Relaxed structures from a DFT study of one Ar atom in amorphous TiO2

They can include metastable forms, forms that only their symmetry keeps from distorting, and reference structures, such as a clean host or a free molecule. Many lattices were held, and may come from another functional. Learned potentials proposed many of the starting structures, and made any amorphous part.

A cell of the film with one added Ar (1 Ar, 72 O and 36 Ti atoms), relaxed in r2SCAN+rVV10:
109
Lattice="10.5859 0.2102 0.2485 0.2099 10.8415 0.0935 0.2492 0.0987 10.7873" pbc="T T T"
O 7.519 3.558 0.267
Ti 4.108 8.394 0.32
O 4.976 10.235 0.293
O 10.102 9.726 0.525
O 1.642 4.847 0.671
O 6.853 1.018 0.811
Ti 5.82 2.518 0.814
O 4.38 4.434 0.776
O 9.472 4.692 0.844
Ti 3.269 0.343 0.857
O 3.284 6.792 0.894
O 1.309 0.169 1.123
O 0.31 6.956 1.072
Ti 6.656 10.093 1.193
O 7.46 6.363 1.296
O 4.234 1.765 1.382
O 9.766 1.946 1.401
O 5.762 8.091 1.369
Ti 7.923 4.574 2.009
Ti 1.906 6.321 1.98
O 6.185 3.734 2.241
Ti 9.894 8.645 2.266
O 8.06 8.864 2.326
O 3.414 9.848 2.326
Ti 0.319 1.091 2.392
O 1.695 2.29 2.509
Ti 4.622 4.806 2.621
Ti 6.856 7.364 2.908
O 6.078 10.38 2.875
O 2.783 4.88 3.013
O 1.951 7.71 3.114
O 10.568 10.114 3.139
O 8.507 3.393 3.182
Ar 10.64 4.962 3.348
O 5.078 6.449 3.362
O 7.586 5.788 3.699
O 9.801 7.576 3.744
Ti 2.474 9.362 3.79
Ti 2.603 3.058 3.856
O 4.488 3.498 3.993
O 9.758 1.453 4.226
O 1.448 0.193 4.252
O 6.796 1.368 4.3
O 6.447 8.29 4.472
Ti 6.809 10.178 4.505
Ti 8.258 2.507 4.802
O 3.396 1.638 4.934
O 3.788 8.839 4.945
Ti 10.23 10.579 5.047
O 1.301 3.016 5.109
O 8.572 9.933 5.121
Ti 5.285 2.151 5.169
O 6.675 3.595 5.248
Ti 4.716 7.198 5.173
O 0.814 8.797 5.184
Ti 10.267 7.428 5.482
Ti 7.546 5.176 5.569
O 0.728 5.818 5.631
O 9.139 4.079 5.7
O 3.483 6.046 5.724
O 5.562 10.769 5.737
Ti 1.704 1.258 5.992
O 6.015 6.153 6.103
O 8.652 6.716 6.112
O 8.336 1.635 6.531
O 10.646 0.272 6.696
Ti 10.803 4.387 6.698
O 2.678 10.313 6.783
Ti 4.474 9.811 6.874
O 5.195 2.396 6.981
O 5.068 8.095 7.069
Ti 1.249 9.062 7.113
O 0.343 2.336 7.226
O 2.756 1.814 7.449
O 1.867 4.273 7.412
Ti 2.702 5.896 7.422
O 2.324 7.724 7.372
O 10.133 8.18 7.405
O 7.28 4.957 7.643
Ti 9.364 1.329 7.906
Ti 5.907 6.518 8.006
Ti 9.054 6.787 8.003
O 9.918 5.209 8.119
O 4.917 10.865 8.307
O 4.262 5.654 8.448
Ti 4.399 1.784 8.478
O 7.431 7.545 8.532
Ti 1.614 2.529 8.818
O 8.947 10.643 8.779
O 0.791 9.463 8.864
O 8.684 2.777 9.024
Ti 7.164 3.918 9.183
O 1.861 6.06 9.298
O 0.265 1.266 9.47
O 3.245 3.401 9.463
O 5.803 2.706 9.622
O 0.549 3.753 9.717
O 6.58 5.606 9.835
O 5.277 7.757 9.757
Ti 9.541 9.25 9.775
O 2.774 1.041 9.883
O 9.663 7.255 9.856
Ti 3.357 5.003 10.299
Ti 1.444 10.538 10.256
Ti 0.421 5.717 10.386
O 2.89 9.377 10.51
Ti 7.005 7.354 10.571
O 7.822 9.089 10.61
Ti 9.683 3.042 10.711

A cell of the film with one added Ar (1 Ar, 72 O and 36 Ti atoms), relaxed in r2SCAN+rVV10:
109
Lattice="10.5859 0.2102 0.2485 0.2099 10.8415 0.0935 0.2492 0.0987 10.7873" pbc="T T T"
O 7.536 3.625 0.271
O 4.881 10.246 0.413
O 10.178 9.628 0.475
Ti 3.202 0.455 0.648
Ti 3.868 8.3 0.585
O 1.598 4.631 0.656
Ti 5.768 2.733 0.766
O 4.426 4.519 0.775
O 0.256 6.844 0.766
O 6.651 1.135 0.874
O 9.497 4.701 0.868
O 4.101 1.947 1.018
O 3.074 6.702 0.958
Ti 6.642 10.155 1.042
O 1.362 0.173 1.164
O 7.366 6.398 1.363
O 9.752 1.919 1.451
O 5.833 8.232 1.478
Ti 1.421 5.858 1.991
Ti 7.977 4.685 2.051
Ti 10.287 8.571 2.055
O 3.147 9.211 2.158
O 6.216 3.839 2.265
Ti 0.308 1.075 2.436
O 1.698 2.279 2.6
Ti 4.601 4.885 2.625
O 7.273 9.906 2.763
Ti 6.984 7.593 2.932
O 1.147 7.624 2.991
O 8.926 7.934 2.986
Ar 4.426 0.246 3.146
O 2.733 4.89 3.073
O 10.598 10.123 3.147
O 8.624 3.519 3.255
O 10.623 5.658 3.419
O 5.1 6.461 3.398
Ti 2.173 9.171 3.678
O 7.579 5.872 3.756
Ti 2.52 3.151 3.919
O 4.469 3.477 3.927
O 9.71 1.385 4.244
O 6.777 1.383 4.322
O 1.703 10.899 4.362
O 6.281 8.408 4.502
Ti 6.928 10.22 4.597
Ti 10.512 6.903 4.749
Ti 8.306 2.586 4.796
O 3.437 8.521 4.765
Ti 10.198 10.484 5.046
O 3.336 1.764 5.059
O 1.177 2.983 5.121
Ti 5.307 2.284 5.169
O 6.707 3.67 5.244
Ti 4.689 7.213 5.154
O 0.565 8.583 5.17
O 8.5 9.932 5.359
Ti 7.589 5.302 5.539
O 0.92 5.744 5.625
O 9.167 4.105 5.776
O 3.633 5.915 5.807
O 5.531 10.749 5.81
O 8.965 6.759 5.901
Ti 1.747 1.228 6.007
O 6.135 6.325 6.148
Ti 0.24 4.174 6.471
O 8.314 1.708 6.561
O 10.832 11.086 6.731
O 2.704 10.228 6.795
O 5.152 2.582 6.963
Ti 1.164 9 7.02
O 4.924 8.177 7.124
Ti 4.527 9.959 7.101
O 0.345 2.316 7.26
O 2.113 7.592 7.309
O 1.904 4.206 7.43
Ti 2.721 5.84 7.416
O 2.754 1.771 7.482
O 7.496 5.198 7.662
O 9.908 8.444 7.745
Ti 9.353 1.383 7.9
Ti 8.966 6.858 7.854
Ti 5.884 6.666 8.054
O 10.116 5.443 8.174
O 4.825 0.222 8.365
Ti 4.43 1.994 8.484
O 4.266 5.715 8.512
O 7.371 7.727 8.477
Ti 1.607 2.518 8.828
O 0.783 9.575 8.78
O 8.87 10.742 8.854
O 8.722 2.847 9.024
Ti 7.259 4.064 9.169
O 1.862 6.026 9.33
O 0.247 1.278 9.541
O 5.855 2.914 9.545
O 3.246 3.418 9.466
Ti 9.538 9.228 9.513
O 0.486 3.736 9.673
O 2.721 1.048 9.833
O 6.635 5.694 9.829
O 9.366 7.151 9.865
O 5.296 7.772 9.953
Ti 3.317 5.074 10.343
Ti 10.807 5.898 10.338
Ti 1.383 10.486 10.266
O 2.846 9.351 10.425
Ti 7.004 7.423 10.599
O 7.912 9.184 10.715
Ti 9.672 3.033 10.758

A cell of the film with one added Ar (1 Ar, 72 O and 36 Ti atoms), relaxed in r2SCAN+rVV10:
109
Lattice="10.5859 0.2102 0.2485 0.2099 10.8415 0.0935 0.2492 0.0987 10.7873" pbc="T T T"
O 7.965 3.848 0.244
O 5.245 10.341 0.407
O 7.278 1.394 0.458
Ti 6.036 2.835 0.552
O 4.329 4.753 0.749
O 1.691 4.991 0.676
O 10.26 9.748 0.665
Ti 7.004 10.476 0.799
Ti 3.446 0.461 0.904
O 4.521 1.965 0.877
O 0.305 6.997 0.863
O 5.766 7.874 1.136
O 7.53 6.295 1.221
O 9.942 1.561 1.424
O 9.913 5.025 1.772
O 1.84 10.607 1.842
O 6.224 3.897 2.082
Ti 8.096 4.6 2.136
Ar 2.929 7.879 2.13
Ti 10.083 8.576 2.2
Ti 0.809 5.586 2.309
O 7.144 10.35 2.548
Ti 0.278 0.963 2.64
O 1.587 2.301 2.632
Ti 4.513 4.752 2.569
Ti 6.775 7.29 2.751
O 8.489 8.108 2.757
O 4.124 10.895 2.842
O 2.612 4.853 3.018
O 8.554 3.248 3.185
O 0.53 7.315 3.195
O 10.408 10.065 3.337
O 5.029 6.326 3.36
Ti 2.761 10.03 3.565
O 4.342 3.24 3.697
O 7.567 5.759 3.651
Ti 2.393 3.176 3.934
O 0.26 5.096 4.09
O 6.112 8.477 4.112
O 6.678 1.374 4.239
O 1.409 0.215 4.412
O 9.693 1.34 4.375
Ti 6.802 10.228 4.356
O 3.459 8.737 4.635
Ti 8.2 2.454 4.832
Ti 5.153 2.167 5.07
O 6.557 3.629 5.063
Ti 10.51 6.918 5.149
Ti 4.583 7.337 5.089
O 3.214 1.822 5.177
O 1.065 2.923 5.232
O 8.351 9.885 5.214
Ti 10.111 10.344 5.173
O 0.487 8.581 5.442
Ti 7.439 5.167 5.501
O 3.36 6.077 5.646
O 5.397 10.868 5.62
O 8.969 3.989 5.78
O 6.064 6.417 5.929
O 8.848 6.711 5.888
Ti 1.656 1.305 6.215
O 8.238 1.507 6.538
O 0.561 6.012 6.523
Ti 10.702 4.269 6.738
O 2.788 10.321 6.802
O 5.021 2.685 6.852
O 4.99 8.289 6.884
O 10.869 11.082 6.87
Ti 4.593 10.089 7.054
Ti 1.318 9.083 7.203
Ti 2.592 5.896 7.324
O 0.233 2.359 7.383
O 6.916 4.862 7.409
O 1.783 4.169 7.471
O 2.375 7.747 7.465
O 2.641 1.708 7.773
Ti 9.305 6.819 7.85
Ti 9.319 1.246 7.897
Ti 5.91 6.68 7.855
O 10.217 8.425 8.024
O 7.643 7.456 8.089
O 9.413 4.979 8.224
O 4.834 0.392 8.341
O 4.213 5.804 8.301
Ti 4.52 2.221 8.457
Ti 7.576 4.214 8.934
O 8.989 10.594 8.929
O 8.588 2.574 9.018
Ti 1.61 2.67 9.018
O 1.088 9.62 9.054
O 1.577 5.957 9.183
O 6.022 3.11 9.441
O 3.287 3.489 9.431
O 5.749 8.124 9.351
O 10.767 1.388 9.724
O 6.705 5.748 9.672
Ti 9.792 9.206 9.714
O 9.398 7.052 9.936
O 10.824 3.863 10.28
Ti 3.347 5.332 10.26
O 2.367 1.407 10.532
O 3.627 7.122 10.495
Ti 7.349 7.303 10.468
Ti 10.906 5.876 10.632
O 3.233 9.858 10.622
Ti 1.465 10.66 10.559
Ti 9.534 2.553 10.714
Ti 4.667 8.553 10.688
O 8.111 9.107 10.764

A cell of the film (72 O and 36 Ti atoms), relaxed in r2SCAN+rVV10:
108
Lattice="10.5859 0.2102 0.2485 0.2099 10.8415 0.0935 0.2492 0.0987 10.7873" pbc="T T T"
O 4.953 10.311 0.227
O 7.524 3.661 0.257
O 10.171 9.679 0.483
O 6.741 1.204 0.635
Ti 4.107 8.362 0.569
O 4.37 4.477 0.703
O 1.649 4.888 0.654
Ti 5.741 2.722 0.772
O 0.26 6.91 0.792
Ti 3.289 0.391 0.864
O 9.516 4.666 0.929
Ti 6.672 10.254 0.928
O 1.339 0.106 1.3
O 7.314 6.305 1.318
O 3.327 6.849 1.303
O 4.207 1.835 1.382
O 9.645 1.864 1.426
O 5.922 8.257 1.423
Ti 1.631 6.208 1.985
Ti 10.264 8.699 2.046
Ti 7.964 4.628 2.059
O 6.165 3.837 2.243
O 3.676 9.826 2.306
Ti 0.196 1.099 2.449
O 1.535 2.365 2.559
Ti 4.515 4.912 2.564
O 1.429 8.168 2.6
O 7 10.277 2.702
O 8.717 8.117 2.769
Ti 7.007 7.45 2.924
O 2.661 4.915 3.054
O 10.245 10.261 3.141
O 8.597 3.476 3.273
O 0.212 6.032 3.299
O 5.139 6.389 3.416
Ti 2.434 9.411 3.563
O 7.666 5.843 3.741
Ti 2.465 3.142 3.866
O 4.402 3.54 3.919
O 1.411 0.086 4.215
O 6.708 1.444 4.314
O 9.732 1.466 4.36
O 6.297 8.401 4.402
Ti 6.821 10.238 4.493
O 3.481 8.521 4.71
Ti 8.245 2.562 4.835
O 3.297 1.689 4.912
Ti 10.113 10.483 5.021
Ti 5.199 2.263 5.078
Ti 10.53 6.998 5.118
Ti 4.711 7.193 5.137
O 1.205 3.005 5.162
O 0.518 8.578 5.161
O 6.667 3.702 5.253
O 8.418 9.988 5.309
Ti 7.58 5.249 5.568
O 5.364 10.764 5.59
O 9.164 4.101 5.8
O 3.628 5.912 5.782
O 0.963 5.731 5.901
Ti 1.686 1.223 5.977
O 8.928 6.743 6.015
O 6.145 6.332 6.137
O 8.254 1.698 6.596
O 2.665 10.226 6.708
O 10.814 11.072 6.742
Ti 10.789 4.318 6.843
O 5.098 2.539 6.896
Ti 4.48 9.929 6.949
O 4.936 8.173 7.065
Ti 1.155 9.022 7.068
O 0.321 2.273 7.284
Ti 2.619 5.829 7.33
O 2.174 7.645 7.288
O 2.722 1.711 7.473
O 1.889 4.135 7.509
O 7.455 5.164 7.659
O 9.978 8.35 7.823
Ti 9.325 1.342 7.908
Ti 5.862 6.626 8.035
Ti 8.945 6.79 7.987
O 10.021 5.308 8.295
O 5.013 11.001 8.321
Ti 4.432 1.922 8.413
O 4.225 5.687 8.461
O 7.351 7.692 8.478
O 0.88 9.557 8.846
O 8.903 10.671 8.821
Ti 1.594 2.434 8.869
O 8.71 2.809 9.04
Ti 7.232 4.032 9.182
O 1.841 6.021 9.264
O 5.817 2.887 9.523
O 3.259 3.335 9.477
Ti 9.595 9.203 9.555
O 10.82 1.446 9.8
O 0.569 3.677 9.792
O 6.593 5.684 9.8
O 9.319 7.123 9.937
O 5.282 7.755 9.936
O 2.719 1.009 9.954
Ti 3.335 4.983 10.196
Ti 1.484 10.506 10.342
Ti 10.887 5.867 10.469
Ti 7.078 7.405 10.596
O 2.886 9.315 10.64
O 7.949 9.175 10.678
Ti 9.66 3.01 10.756

A cell of the film with one added Ar (1 Ar, 72 O and 36 Ti atoms), relaxed in r2SCAN+rVV10:
109
Lattice="10.5975 0.0879 -0.1229 0.0894 10.5452 -0.0913 -0.128 -0.0892 11.1248" pbc="T T T"
Ti 2.956 2.196 0.026
O 5.273 6.203 -0.039
O 9.828 7.106 0.015
Ti 6.641 4.92 0.088
Ti 10.608 8.674 0.142
O 8.843 9.517 0.075
O 10.573 4.607 0.374
O 7.129 1.03 0.62
O 3.678 3.979 0.683
O 1.383 2.325 0.928
O 3.981 8.529 0.929
Ti 10.342 1.427 0.983
O 4.368 1.605 1.077
O 6.589 8.289 1.234
O 0.735 10.259 1.174
O 6.813 3.492 1.25
Ti 2.674 6.987 1.548
Ti 7.78 9.87 1.463
O 1.068 7.936 1.702
Ti 5.903 1.83 1.925
O 7.214 5.799 2.024
Ti 0.627 4.049 2.109
O 1.966 5.368 2.132
O 9.061 0.477 2.246
O 9.894 2.755 2.265
O 4.179 6.161 2.515
Ti 4.499 9.424 2.459
O 5.916 0.033 2.553
Ti 1.447 9.584 2.825
O 2.997 0.089 2.864
Ti 3.552 4.409 2.94
O 5.118 3.414 3.036
O 8.284 8.798 2.992
Ti 6.831 4.295 3.131
Ti 7.002 7.331 3.116
O 2.98 8.245 3.125
O 2.164 3.113 3.224
O 7.312 2.274 3.409
O 10.464 5.066 3.409
Ti 8.977 1.674 3.626
O 5.395 8.207 3.66
O 0.783 0.673 3.822
O 0.421 8.769 4.149
Ti 2.39 1.552 4.16
O 6.051 5.781 4.29
Ti 3.986 6.935 4.315
O 8.085 4.447 4.486
O 8.118 7.154 4.636
O 3.543 4.972 4.678
O 4.087 1.345 4.848
Ti 9.208 8.698 4.796
O 8.903 0.287 4.986
O 9.976 2.724 4.956
Ti 9.992 4.545 5.029
O 2.235 6.883 4.99
O 6.263 10.153 5.374
O 3.164 9.444 5.509
Ti 1.599 8.52 5.8
O 1.739 1.97 5.884
Ti 7.199 5.605 5.861
O 10.351 7.678 5.969
Ti 4.547 0.129 6.091
O 4.337 6.793 6.229
Ti 0.002 1.161 6.281
O 0.914 4.99 6.357
O 9.04 5.457 6.45
O 0.697 10.076 6.417
Ti 7.5 0.292 6.545
Ti 2.83 5.541 6.486
O 8.368 9.066 6.477
O 6.053 1.529 6.953
O 3.322 3.816 7.014
O 6.507 4.313 6.982
O 6.685 7.097 6.954
O 8.917 1.54 7.136
Ti 10.472 6.396 7.27
O 1.822 7.377 7.403
O 4.879 9.287 7.532
O 3.441 0.883 7.646
Ti 2.415 2.393 7.657
Ti 4.899 7.489 7.891
O 0.598 1.967 8.036
Ti 7.728 8.193 8.062
Ti 6.076 2.967 8.155
O 7.429 10.149 8.414
O 3.627 5.935 8.48
O 9.126 7.186 8.456
Ar 10.248 10.011 8.749
Ti 9.479 2.412 8.769
O 9.612 4.122 8.75
O 7.493 2.36 9.114
O 0.696 5.921 9.107
Ti 4.124 10.327 9.131
Ti 2.149 7.163 9.312
O 6.31 7.645 9.259
O 5.177 1.434 9.359
O 3.802 8.285 9.423
O 2.766 3.194 9.522
O 5.457 4.049 9.722
Ti 6.723 0.681 9.928
O 2.703 0.502 10.196
Ti 3.735 4.719 10.201
Ti 9.767 5.489 10.159
O 1.231 8.409 10.187
O 7.918 5.27 10.337
O 5.544 9.854 10.356
O 9.6 1.675 10.484
O 2.615 6.2 10.899
Ti 5.343 7.974 10.893

A cell of the film with one added Ar (1 Ar, 72 O and 36 Ti atoms), relaxed in r2SCAN+rVV10:
109
Lattice="10.5975 0.0879 -0.1229 0.0894 10.5452 -0.0913 -0.128 -0.0892 11.1248" pbc="T T T"
O 5.221 6.218 -0.056
Ti 10.614 8.814 -0.064
Ti 2.961 2.247 0.004
Ti 6.627 4.945 0.114
O 8.826 9.506 0.064
O 10.546 4.616 0.438
O 7.165 1.034 0.648
O 3.648 4.047 0.652
O 1.341 2.349 0.869
O 4.001 8.557 0.939
Ti 10.304 1.397 0.964
O 4.388 1.683 1.052
O 0.762 10.315 1.114
O 6.835 3.486 1.234
O 6.612 8.261 1.236
Ti 2.683 6.979 1.51
O 1.179 8.063 1.479
Ti 7.755 9.871 1.483
Ti 5.909 1.856 1.925
O 7.049 5.794 2.013
Ti 0.737 3.926 2.094
O 1.952 5.381 2.12
O 9.088 0.419 2.261
O 9.888 2.729 2.264
Ar 9.693 6.711 2.422
O 5.88 0.031 2.514
O 4.185 6.177 2.519
Ti 4.473 9.432 2.48
O 2.988 0.095 2.847
Ti 1.438 9.582 2.781
Ti 3.59 4.425 2.935
O 5.147 3.415 3.043
O 2.294 3.027 3.123
Ti 6.86 4.298 3.142
O 2.932 8.237 3.124
O 8.118 8.898 3.104
Ti 6.923 7.343 3.164
O 7.346 2.256 3.417
Ti 9.005 1.639 3.641
O 5.347 8.211 3.696
O 0.782 0.691 3.786
O 0.224 4.601 3.758
O 0.41 8.816 4.119
Ti 2.396 1.528 4.167
O 6.055 5.735 4.319
Ti 3.922 6.929 4.321
O 8.191 4.514 4.412
O 3.514 4.97 4.666
O 8.01 7.199 4.701
O 4.098 1.328 4.849
Ti 9.154 8.712 4.823
O 8.906 0.244 5.032
O 2.187 6.862 4.994
O 9.882 2.605 5.083
Ti 10.031 4.41 5.15
O 6.265 10.145 5.383
O 3.125 9.467 5.514
Ti 1.566 8.533 5.765
O 1.715 1.932 5.899
Ti 7.221 5.613 5.875
O 10.328 7.638 5.89
Ti 4.56 0.129 6.105
O 4.31 6.821 6.216
Ti 0.012 1.072 6.389
O 0.923 4.945 6.463
O 9.036 5.439 6.493
Ti 2.805 5.547 6.511
O 8.343 9.039 6.505
Ti 7.506 0.269 6.567
O 0.646 9.977 6.589
O 6.087 1.513 6.973
O 3.344 3.818 7.002
O 6.54 4.277 6.97
O 6.657 7.057 6.992
O 8.943 1.447 7.231
Ti 10.46 6.419 7.265
O 1.806 7.36 7.355
O 4.902 9.302 7.542
O 3.475 0.913 7.655
Ti 2.432 2.406 7.654
Ti 4.876 7.493 7.887
O 0.625 1.91 8.089
Ti 7.708 8.194 8.093
Ti 6.095 2.972 8.177
O 9.125 7.229 8.42
O 3.593 5.979 8.46
O 7.508 10.14 8.469
Ti 9.508 2.345 8.804
O 9.652 4.072 8.818
O 7.513 2.386 9.149
O 0.702 5.95 9.082
Ti 4.149 10.351 9.143
Ti 2.062 7.305 9.265
O 6.274 7.64 9.27
O 5.225 1.435 9.372
O 3.754 8.337 9.422
O 2.772 3.226 9.503
O 5.446 4.092 9.702
O 0.97 8.678 9.731
Ti 6.78 0.687 9.95
O 2.739 0.544 10.21
Ti 3.726 4.798 10.168
Ti 9.797 5.443 10.168
O 9.597 1.43 10.407
O 7.935 5.335 10.422
O 5.568 9.861 10.369
O 2.554 6.317 10.843
O 9.88 7.092 10.925
Ti 5.35 7.995 10.909

A cell of the film with one added Ar (1 Ar, 72 O and 36 Ti atoms), relaxed in r2SCAN+rVV10:
109
Lattice="10.5975 0.0879 -0.1229 0.0894 10.5452 -0.0913 -0.128 -0.0892 11.1248" pbc="T T T"
O 9.889 7.059 -0.068
Ti 5.48 8.147 -0.105
Ti 2.969 2.451 -0.009
Ti 10.47 8.71 -0.047
O 8.748 9.485 0.039
O 5.225 6.273 0.142
Ti 6.658 5.022 0.214
O 10.372 4.492 0.459
O 7.233 1.029 0.667
O 1.332 2.321 0.741
Ti 10.345 1.424 0.794
O 4.517 1.758 0.785
O 3.568 4.139 0.782
O 4.016 8.602 1.046
O 0.65 10.275 1.014
O 6.693 8.24 1.195
O 6.908 3.533 1.296
Ti 7.763 9.896 1.505
Ti 2.627 7.115 1.617
O 1.013 8.033 1.58
Ti 5.939 1.881 1.818
O 1.818 5.459 2.129
O 7.112 5.802 2.119
Ti 0.545 4.064 2.192
O 9.129 0.34 2.285
O 9.938 2.63 2.272
O 5.823 0.056 2.438
O 2.698 0.287 2.372
Ti 4.251 9.75 2.64
O 4.015 6.292 2.69
Ti 1.268 9.581 2.738
Ti 3.451 4.466 2.787
O 5.056 3.415 2.936
O 2.111 3.074 3.047
O 8.08 8.868 3.119
Ti 6.752 4.265 3.175
Ti 6.864 7.366 3.192
O 2.781 8.552 3.243
O 7.348 2.226 3.363
O 10.286 4.957 3.472
Ti 9.014 1.617 3.611
O 5.326 8.311 3.74
O 0.78 0.65 3.997
Ti 2.394 1.497 4.03
O 0.257 8.708 4.113
O 5.893 5.826 4.362
O 3.878 0.309 4.461
O 7.867 4.358 4.637
O 3.325 4.668 4.624
Ti 4.108 6.971 4.573
O 8.043 7.087 4.636
O 2.243 6.78 4.834
Ti 9.075 8.669 4.797
O 8.994 0.208 5.01
O 9.916 2.601 5.102
Ti 9.788 4.426 5.106
Ar 5.216 2.775 5.641
Ti 1.431 8.202 5.716
O 6.278 0.272 5.834
O 2.038 1.95 5.756
O 3.807 8.505 5.942
Ti 7.071 5.636 5.992
O 10.289 7.703 6.027
Ti 4.674 10.245 6.015
Ti 0.387 0.979 6.157
Ti 2.602 5.194 6.213
O 0.68 4.91 6.294
O 1.36 9.952 6.257
O 4.253 6.204 6.357
O 8.201 9.019 6.442
O 8.904 5.447 6.502
Ti 7.916 0.383 6.657
O 6.453 7.213 6.872
O 3.127 3.82 7.225
O 3.628 0.726 7.333
O 6.508 4.553 7.313
Ti 10.351 6.347 7.339
O 1.739 7.078 7.321
O 9.711 0.714 7.366
O 7.762 2.175 7.352
O 5.362 9.403 7.645
Ti 4.678 7.537 7.679
O 0.786 2.142 7.883
Ti 2.542 2.265 7.979
Ti 7.505 8.265 8.104
O 8.93 7.248 8.362
Ti 6.437 3.121 8.499
Ti 9.404 2.247 8.598
O 7.718 10.194 8.574
O 9.633 3.998 8.764
O 3.733 6.188 8.798
O 5.509 1.507 8.89
Ti 4.211 10.354 8.941
O 3.426 8.655 8.982
O 0.58 5.94 9.133
Ti 1.988 7.302 9.253
O 6.077 7.653 9.276
O 2.762 3.51 9.606
O 2.852 1.052 9.679
O 7.622 2.491 9.731
O 0.814 8.588 9.736
Ti 6.843 0.694 9.944
O 5.455 4.111 9.921
O 9.757 1.357 10.2
Ti 3.785 5.014 10.235
Ti 9.713 5.347 10.184
O 7.854 5.357 10.321
O 5.469 9.983 10.319
O 2.497 6.5 10.938

A cell of the film with one added Ar (1 Ar, 72 O and 36 Ti atoms), relaxed in r2SCAN+rVV10:
109
Lattice="10.5975 0.0879 -0.1229 0.0894 10.5452 -0.0913 -0.128 -0.0892 11.1248" pbc="T T T"
O 5.41 6.193 -0.101
O 9.767 6.999 -0.139
Ti 2.97 2.224 0.016
O 8.55 4.601 0.027
Ti 10.508 8.609 -0.002
O 8.774 9.473 0.005
Ti 6.828 4.838 0.232
O 0.605 4.517 0.499
O 7.112 1.06 0.657
O 3.653 4.015 0.686
Ti 10.36 1.352 0.924
O 1.407 2.176 0.917
O 3.987 8.526 0.908
O 4.339 1.606 1.113
O 0.687 10.173 1.091
O 6.582 8.262 1.226
O 6.567 3.467 1.304
Ti 7.759 9.866 1.435
Ti 2.669 6.942 1.543
O 1.07 7.895 1.543
Ti 5.839 1.782 2.009
O 7.199 5.748 2.062
O 9.063 0.46 2.198
O 9.908 2.766 2.166
Ti 0.725 3.983 2.238
O 1.994 5.421 2.325
Ti 4.477 9.387 2.445
O 4.247 6.135 2.5
O 6.001 10.527 2.466
Ti 1.426 9.537 2.728
O 2.973 0.045 2.831
Ti 3.595 4.429 2.975
O 8.275 8.781 2.95
Ti 6.973 7.324 3.102
O 2.955 8.206 3.092
O 2.183 3.088 3.216
O 5.106 3.348 3.18
Ti 6.796 4.266 3.217
O 7.372 2.285 3.394
O 10.442 5.021 3.439
Ti 9.049 1.686 3.571
O 0.754 0.678 3.706
O 5.376 8.194 3.672
Ti 2.366 1.497 4.147
O 0.429 8.796 4.081
O 6.024 5.766 4.307
Ti 3.965 6.925 4.314
O 8.061 4.447 4.552
O 8.095 7.136 4.597
O 3.533 4.989 4.696
Ti 9.202 8.677 4.732
O 4.086 1.331 4.78
O 8.931 0.313 4.935
O 10.004 2.731 4.945
O 2.215 6.897 4.991
Ti 9.973 4.549 5.084
O 6.245 10.203 5.3
O 3.102 9.507 5.494
O 10.331 7.638 5.829
Ti 1.574 8.543 5.762
O 1.734 1.872 5.874
Ti 7.143 5.626 5.879
Ti 4.551 0.168 6.067
O 4.306 6.841 6.217
Ti 0.001 1.096 6.292
O 8.307 9.108 6.349
Ti 7.511 0.342 6.437
O 0.882 5.016 6.36
O 9.008 5.479 6.542
Ti 2.777 5.572 6.508
O 0.585 9.988 6.514
O 6.055 1.534 6.911
O 6.374 4.291 6.893
O 6.659 7.157 6.918
O 3.235 3.829 6.989
O 8.927 1.549 7.099
Ti 10.435 6.496 7.276
O 1.787 7.38 7.373
O 4.888 9.339 7.492
O 3.49 0.937 7.635
Ti 2.407 2.391 7.682
Ti 4.882 7.541 7.861
O 0.618 1.832 8.049
Ti 7.724 8.37 7.99
Ti 6.06 2.942 8.149
O 9.274 7.634 8.304
O 7.521 10.24 8.374
O 3.608 5.966 8.466
Ti 9.514 2.269 8.773
O 9.803 3.962 8.91
Ar 7.595 5.545 8.941
O 7.519 2.389 9.072
O 0.656 5.955 9.092
Ti 4.155 10.347 9.124
O 6.285 7.787 9.215
O 5.231 1.441 9.34
Ti 2.077 7.225 9.295
O 3.764 8.339 9.399
O 2.81 3.215 9.503
O 5.489 4.002 9.762
O 0.964 8.532 9.889
Ti 6.768 0.7 9.954
O 2.744 0.538 10.171
Ti 3.821 4.748 10.204
O 9.589 1.371 10.386
Ti 9.981 5.22 10.354
O 5.571 9.891 10.357
O 2.631 6.279 10.873
Ti 5.34 7.954 10.869
